Relaxed crystal structures

Ba2SrF6 (Immm), relaxed in HSE06:
{"group": "Immm", "cell": {"a": 4.299, "b": 12.86, "c": 6.09}, "sites": [["Sr", "2a", 0, 0, 0], ["Ba", "4g", 0, 0.3352, 0], ["F", "4j", 0.5, 0, 0.235], ["F", "8l", 0, 0.1603, 0.2422]]}

SrPb2F6 (Immm), relaxed in HSE06:
{"group": "Immm", "cell": {"a": 4.177, "b": 12.522, "c": 5.908}, "sites": [["Sr", "2a", 0, 0, 0], ["Pb", "4g", 0, 0.3343, 0], ["F", "4j", 0.5, 0, 0.2443], ["F", "8l", 0, 0.1641, 0.2473]]}

Ra2SrF6 (Immm), relaxed in HSE06:
{"group": "Immm", "cell": {"a": 4.392, "b": 13.105, "c": 6.232}, "sites": [["Sr", "2a", 0, 0, 0], ["Ra", "4g", 0, 0.3361, 0], ["F", "4j", 0.5, 0, 0.2287], ["F", "8l", 0, 0.1571, 0.2384]]}

Tl2SrF4 (I4/mmm), relaxed in HSE06:
{"group": "I4/mmm", "cell": {"a": 4.173, "c": 17.782}, "sites": [["Sr", "2a", 0, 0, 0], ["Tl", "4e", 0, 0, 0.339], ["F", "8g", 0, 0.5, 0.0806]]}

Tl2BaSrF6 (P4mm), relaxed in HSE06:
{"group": "P4mm", "cell": {"a": 4.255, "c": 11.919}, "sites": [["Tl", "1a", 0, 0, 0.131], ["F", "2c", 0.5, 0, 0.248], ["Sr", "1b", 0.5, 0.5, 0.3666], ["F", "2c", 0.5, 0, 0.4863], ["Ba", "1a", 0, 0, 0.6197], ["F", "2c", 0.5, 0, 0.7531], ["Tl", "1b", 0.5, 0.5, 0.8707]]}

RaSrPbF6 (Imm2), relaxed in HSE06:
{"group": "Imm2", "cell": {"a": 4.297, "b": 6.064, "c": 12.791}, "sites": [["Sr", "2a", 0, 0, 0], ["Ra", "2a", 0, 0, 0.3313], ["Pb", "2a", 0, 0, 0.66], ["F", "4d", 0, 0.2568, 0.1551], ["F", "4d", 0, 0.2626, 0.506], ["F", "4d", 0, 0.2311, 0.836]]}

Ra2SrF6 (I4/mmm), relaxed in HSE06:
{"group": "I4/mmm", "cell": {"a": 4.367, "c": 18.836}, "sites": [["Sr", "2a", 0, 0, 0], ["Ra", "4e", 0, 0, 0.3379], ["F", "8g", 0, 0.5, 0.0747], ["F", "4d", 0, 0.5, 0.25]]}

Ra2SrF6 (P-3m1), relaxed in HSE06:
{"group": "P-3m1", "cell": {"a": 4.402, "c": 10.738}, "sites": [["Sr", "1a", 0, 0, 0], ["Ra", "2d", "1/3", "2/3", 0.3231], ["F", "2c", 0, 0, 0.2301], ["F", "2d", "1/3", "2/3", 0.0676], ["F", "2d", "1/3", "2/3", 0.5855]]}

Ra2SrF6 (P-62m), relaxed in HSE06:
{"group": "P-62m", "cell": {"a": 6.886, "c": 3.891}, "sites": [["Sr", "1b", 0, 0, 0.5], ["Ra", "2c", "1/3", "2/3", 0], ["F", "3f", 0.2404, 0, 0], ["F", "3g", 0.6005, 0, 0.5]]}
